Relaxed surfaces of WLuSc5N8 (Immm)

Miller indices refer to the conventional cell with roughly a = 6.4 Å, b = 6.4 Å, c = 9.0 Å. A slab's termination, or an adsorbate's site, needn't be the most stable one. Unless it was free, the lattice is the bulk crystal's, which may come from another functional.

A (001) slab (3 Lu, 24 N, 15 Sc and 3 W atoms), relaxed in r2SCAN with the first 15 atoms held:
45
Lattice="6.3195 0 0 0 6.3922 0 0 0 26.6998" pbc="T T F"
N 3.16 3.196 12.123
Sc 1.58 1.598 12.326
Sc 4.74 1.598 12.326
N 0 3.196 12.299
Sc 1.58 4.794 12.326
Sc 4.74 4.794 12.326
N 3.16 0 12.353
N 0 0 12.529
W 0 0 14.577
Sc 3.16 0 14.577
N 1.454 1.43 14.577
N 4.866 1.43 14.577
Lu 0 3.196 14.577
N 1.454 4.962 14.577
N 4.866 4.962 14.577
N 0 0 7.658
N 3.16 0 7.86
Sc 1.523 1.55 7.912
Sc 4.797 1.55 7.912
N 0 3.196 7.907
Sc 1.523 4.842 7.912
Sc 4.797 4.842 7.912
N 3.16 3.196 8.009
W 3.16 3.196 10.038
Lu 3.16 0 10.083
N 1.705 1.765 10.07
N 4.614 1.765 10.07
Sc 0 3.196 10.075
N 1.705 4.627 10.07
N 4.614 4.627 10.07
N 0 0 16.631
Sc 1.553 1.558 16.844
Sc 4.767 1.558 16.844
Sc 1.553 4.834 16.844
Sc 4.767 4.834 16.844
N 3.16 0 16.852
N 0 3.196 16.871
N 3.16 3.196 16.923
W 3.16 3.196 18.789
N 1.743 1.806 18.995
N 4.576 1.806 18.995
N 1.743 4.587 18.995
N 4.576 4.587 18.995
Sc 0 3.196 19.058
Lu 3.16 0 19.174

A (103) slab (8 Lu, 64 N, 40 Sc and 8 W atoms), relaxed in r2SCAN:
120
Lattice="6.3195 0 0 0 21.1856 0 0 0 26.1082" pbc="T T F"
Sc 1.684 18.441 7.622
Sc 4.823 7.675 7.691
Lu 3.188 2.076 7.753
N 2.981 19.968 7.901
N 6.166 9.015 8.067
N 3.298 8.811 8.331
N 0.119 19.506 8.342
N 1.781 3.489 8.395
N 4.885 14.258 8.423
N 4.6 3.405 8.451
N 1.515 14.234 8.524
Sc 1.477 9.937 8.892
Sc 0.016 4.687 9.024
Sc 4.757 10.196 8.993
Sc 3.193 15.467 8.974
N 1.447 16.911 9.042
Sc 4.687 20.519 8.978
W 0 15.232 9.052
Sc 1.525 20.807 9.139
W 3.129 4.722 9.245
N 4.564 6.081 9.175
N 1.707 5.93 9.638
N 3.157 1.082 9.697
N 0.008 11.521 9.737
N 4.893 16.646 9.714
N 3.163 11.491 9.815
N 6.307 0.938 9.884
Sc 1.567 12.961 10.141
Lu 3.072 7.693 10.219
Sc 4.786 12.966 10.188
Lu 6.307 18.209 10.163
Sc 4.779 2.346 10.409
Sc 1.549 2.362 10.471
N 0.027 14.512 10.829
N 3.204 3.971 10.938
N 6.314 3.882 11.002
N 1.698 9.287 11.014
N 3.152 14.52 10.971
N 4.85 19.91 11.047
N 4.581 9.285 11.085
N 1.451 19.921 11.132
Sc 0.007 10.594 11.631
W 3.163 10.603 11.564
Sc 4.743 15.899 11.626
Sc 3.16 0.011 11.746
W 0.004 21.133 11.736
Sc 1.549 5.347 11.794
Sc 1.592 15.844 11.774
Sc 4.78 5.327 11.873
N 1.446 1.311 12.308
N 1.708 11.852 12.314
N 4.6 11.878 12.266
N 4.846 1.292 12.368
N 3.171 6.744 12.384
N 0.038 17.328 12.387
N 6.315 6.677 12.551
N 3.13 17.267 12.57
Lu 3.175 13.468 12.943
Sc 4.718 8.2 13.022
Sc 4.719 18.781 13.044
Sc 1.559 8.179 13.086
Sc 1.559 18.784 13.064
Lu 0.016 2.911 13.165
N 6.289 20.298 13.538
N 3.156 9.702 13.557
N 0.011 9.635 13.724
N 1.686 15.087 13.741
N 3.198 20.236 13.721
N 1.44 4.501 13.842
N 4.868 4.527 13.794
N 4.606 15.067 13.801
Sc 1.62 11.052 14.235
Sc 4.752 0.535 14.334
Sc 4.708 11.032 14.314
Sc 0.001 16.368 14.362
W 3.164 16.432 14.372
Sc 1.583 0.48 14.483
W 0.003 5.776 14.544
Sc 3.167 5.784 14.478
N 1.421 7.094 15.023
N 4.611 17.643 14.977
N 6.312 1.859 15.138
N 4.858 7.092 15.094
N 3.155 12.497 15.106
N 1.69 17.654 15.061
N 0.044 12.408 15.17
N 3.187 1.867 15.279
Sc 4.709 14.017 15.637
Sc 1.619 14.033 15.699
Sc 1.626 3.412 15.92
Lu 6.231 8.686 15.89
Lu 3.147 19.355 15.945
Sc 4.727 3.418 15.967
N 3.147 15.441 16.224
N 0.004 4.888 16.293
N 3.168 4.858 16.371
N 6.316 15.297 16.411
N 1.733 20.918 16.394
N 4.867 10.449 16.47
N 1.404 10.298 16.933
W 6.288 11.657 16.863
Sc 4.684 16.757 16.97
Sc 0.034 0.912 17.134
W 3.16 1.147 17.056
Sc 1.598 6.183 17.115
Sc 3.176 11.692 17.084
Sc 1.528 17.045 17.13
N 4.606 20.654 17.066
Sc 4.637 6.442 17.217
N 4.675 2.145 17.585
N 1.725 2.12 17.685
N 4.941 12.89 17.713
N 1.44 12.974 17.657
N 0.138 7.568 17.777
N 3.279 18.059 17.766
N 3.006 7.363 18.041
N 6.14 17.596 18.207
Sc 1.663 8.704 18.417
Lu 0.028 14.303 18.355
Sc 4.844 19.123 18.487

A (110) slab (3 Lu, 24 N, 15 Sc and 3 W atoms), relaxed in r2SCAN with the first 15 atoms held:
45
Lattice="6.3618 0 0 0.0116 6.3617 0 0 0 26.7112" pbc="T T F"
N 3.227 3.141 12.114
N 3.218 0.001 12.322
Sc 1.612 1.572 12.322
Sc 4.792 1.572 12.322
N 6.366 3.143 12.322
Lu 1.617 4.753 12.322
Sc 4.798 4.753 12.322
N 6.358 0.004 12.529
N 4.921 1.443 14.54
W 0 0 14.569
Sc 3.181 0 14.569
N 1.449 1.447 14.569
Sc 0.006 3.181 14.569
N 1.452 4.919 14.597
N 4.924 4.915 14.569
N 0.079 6.294 7.618
Lu 4.84 1.525 7.826
N 0.06 3.168 7.943
Sc 1.603 4.767 7.922
N 3.205 6.308 7.943
Sc 1.572 1.478 7.952
N 3.204 3.163 7.998
Sc 4.892 4.792 7.952
N 1.771 1.701 10.083
N 4.658 1.706 10.069
Sc 0.03 3.136 10.076
W 3.219 3.149 10.058
N 1.783 4.587 10.05
N 4.669 4.593 10.083
Sc 3.238 6.338 10.076
N 0.022 6.352 16.61
Sc 1.563 1.584 16.829
N 0.012 3.226 16.836
Sc 1.553 4.818 16.811
Sc 4.787 4.802 16.829
N 3.147 6.356 16.836
Lu 4.8 1.565 16.85
N 3.166 3.201 16.938
W 3.176 3.192 18.818
N 1.7 1.844 18.963
N 1.722 4.648 19.012
N 4.526 4.665 18.963
N 4.522 1.843 19.088
Sc 0.046 3.268 19.069
Sc 3.105 6.322 19.069

A (013) slab (8 Lu, 64 N, 40 Sc and 8 W atoms), relaxed in r2SCAN:
120
Lattice="6.3922 0 0 0 20.9884 0 0 0 26.0855" pbc="T T F"
Sc 1.585 2.769 7.628
Sc 4.767 13.409 7.686
Sc 3.245 18.839 7.835
N 2.957 1.333 7.94
N 6.169 12.114 8.046
N 0.069 1.694 8.377
N 4.995 6.843 8.403
N 3.282 12.293 8.39
N 1.865 17.5 8.374
N 4.631 17.602 8.437
N 1.517 6.879 8.499
Lu 3.252 5.581 8.924
Sc 1.452 11.24 8.882
Lu 0.028 16.264 8.945
Sc 4.688 0.744 8.954
Sc 4.789 10.894 8.973
Sc 1.508 0.379 9.101
N 1.408 4.191 9.121
W 0.023 5.873 9.07
N 4.594 14.902 9.221
W 3.172 16.264 9.262
N 3.194 19.9 9.633
N 0.002 9.572 9.66
N 1.788 15.035 9.668
N 5.023 4.43 9.753
N 3.208 9.6 9.803
N 0 20.04 9.885
Sc 1.595 8.154 10.105
Sc 6.378 2.939 10.183
Sc 4.846 8.125 10.164
Sc 3.149 13.324 10.258
Sc 4.857 18.65 10.4
Sc 1.56 18.624 10.47
N 0.045 6.626 10.824
N 3.248 17.047 10.937
N 4.942 1.294 11.032
N 3.212 6.621 10.986
N 1.758 11.837 10.996
N 0.007 17.138 11.004
N 1.433 1.271 11.098
N 4.603 11.813 11.064
Sc 4.819 5.242 11.635
Lu 0.015 10.502 11.633
W 3.213 10.46 11.551
W 0.011 0.051 11.71
Lu 3.206 20.974 11.718
Sc 1.644 5.307 11.758
Sc 1.565 15.684 11.77
Sc 4.868 15.723 11.851
N 0.058 3.814 12.34
N 1.78 9.214 12.315
N 4.612 9.187 12.268
N 3.223 14.295 12.338
N 1.43 19.647 12.315
N 4.952 19.666 12.373
N 0.004 14.385 12.535
N 3.181 3.898 12.562
Sc 3.222 7.651 12.916
Sc 1.588 2.394 13.045
Sc 4.784 2.391 13.04
Sc 4.781 12.881 13.024
Sc 1.585 12.893 13.061
Sc 0.026 18.123 13.169
N 6.377 0.888 13.523
N 3.2 11.39 13.55
N 3.254 0.972 13.745
N 1.756 6.108 13.713
N 0.027 11.479 13.747
N 4.626 6.128 13.771
N 1.416 16.587 13.818
N 4.976 16.56 13.771
Sc 1.671 10.051 14.235
Sc 4.761 10.09 14.315
Sc 4.84 20.468 14.327
W 3.207 4.735 14.375
Lu 0.01 4.801 14.367
W 0.017 15.315 14.534
Lu 3.211 15.272 14.453
Sc 1.623 20.532 14.45
N 4.629 3.515 14.988
N 1.407 13.961 15.022
N 1.746 3.491 15.053
N 3.203 8.636 15.081
N 0.051 8.727 15.148
N 4.954 13.937 15.09
N 0.016 19.153 15.099
N 3.241 19.148 15.262
Sc 4.756 7.15 15.615
Sc 1.661 7.124 15.686
Sc 6.345 12.45 15.828
Sc 3.182 1.847 15.902
Sc 1.65 17.65 15.921
Sc 4.791 17.621 15.981
N 3.196 5.734 16.201
N 1.827 0.356 16.333
N 0.012 16.174 16.282
N 4.984 10.74 16.417
N 3.198 16.202 16.426
N 6.39 5.874 16.452
W 6.368 9.51 16.824
N 1.398 10.872 16.865
N 4.604 0.595 16.964
Sc 4.704 4.407 16.984
W 3.219 19.901 17.015
Sc 1.492 4.041 17.131
Lu 3.225 9.51 17.141
Sc 1.593 14.881 17.113
Sc 4.648 14.534 17.203
Lu 0.056 20.193 17.161
N 1.435 8.173 17.649
N 4.713 18.895 17.587
N 3.265 3.092 17.709
N 5.061 8.274 17.712
N 0.086 13.482 17.695
N 1.798 18.931 17.683
N 2.973 13.66 18.039
N 6.154 3.453 18.145
Sc 0.049 6.936 18.251
Sc 1.571 12.365 18.4
Sc 4.782 2.017 18.457
